Relaxed structures: MnNi3

In MnNi3, every Mn atom was replaced by Fe, Co or Sn. Each began in the structure of MnNi3, and the atoms and the lattice relaxed within its symmetry.

MnNi3 (I4/mmm), spin-polarized, relaxed in r2SCAN (VASP):
{"group": "I4/mmm", "cell": {"a": 3.565, "c": 14.134}, "sites": [["Mn", "4e", 0, 0, 0.1246], ["Ni", "4c", 0, 0.5, 0], ["Ni", "4d", 0, 0.5, 0.25], ["Ni", "4e", 0, 0, 0.3744]]}

FeNi3 (I4/mmm), spin-polarized, relaxed in r2SCAN (VASP):
{"group": "I4/mmm", "cell": {"a": 3.516, "c": 14.035}, "sites": [["Fe", "4e", 0, 0, 0.1262], ["Ni", "4c", 0, 0.5, 0], ["Ni", "4d", 0, 0.5, 0.25], ["Ni", "4e", 0, 0, 0.3762]]}

FeNi3 (I4/mmm), spin-polarized, relaxed in PBEsol (VASP):
{"group": "I4/mmm", "cell": {"a": 3.488, "c": 13.934}, "sites": [["Fe", "4e", 0, 0, 0.1264], ["Ni", "4c", 0, 0.5, 0], ["Ni", "4d", 0, 0.5, 0.25], ["Ni", "4e", 0, 0, 0.3765]]}

CoNi3 (I4/mmm), spin-polarized, relaxed in r2SCAN (VASP):
{"group": "I4/mmm", "cell": {"a": 3.465, "c": 14.111}, "sites": [["Co", "4e", 0, 0, 0.1269], ["Ni", "4c", 0, 0.5, 0], ["Ni", "4d", 0, 0.5, 0.25], ["Ni", "4e", 0, 0, 0.3768]]}

CoNi3 (I4/mmm), spin-polarized, relaxed in PBEsol (VASP):
{"group": "I4/mmm", "cell": {"a": 3.459, "c": 13.885}, "sites": [["Co", "4e", 0, 0, 0.1263], ["Ni", "4c", 0, 0.5, 0], ["Ni", "4d", 0, 0.5, 0.25], ["Ni", "4e", 0, 0, 0.3763]]}

SnNi3 (I4/mmm), relaxed in r2SCAN (VASP):
{"group": "I4/mmm", "cell": {"a": 3.732, "c": 14.484}, "sites": [["Ni", "4c", 0, 0.5, 0], ["Ni", "4d", 0, 0.5, 0.25], ["Ni", "4e", 0, 0, 0.3759], ["Sn", "4e", 0, 0, 0.1265]]}

SnNi3 (I4/mmm), relaxed in PBEsol (VASP):
{"group": "I4/mmm", "cell": {"a": 3.713, "c": 14.46}, "sites": [["Ni", "4c", 0, 0.5, 0], ["Ni", "4d", 0, 0.5, 0.25], ["Ni", "4e", 0, 0, 0.3759], ["Sn", "4e", 0, 0, 0.1264]]}
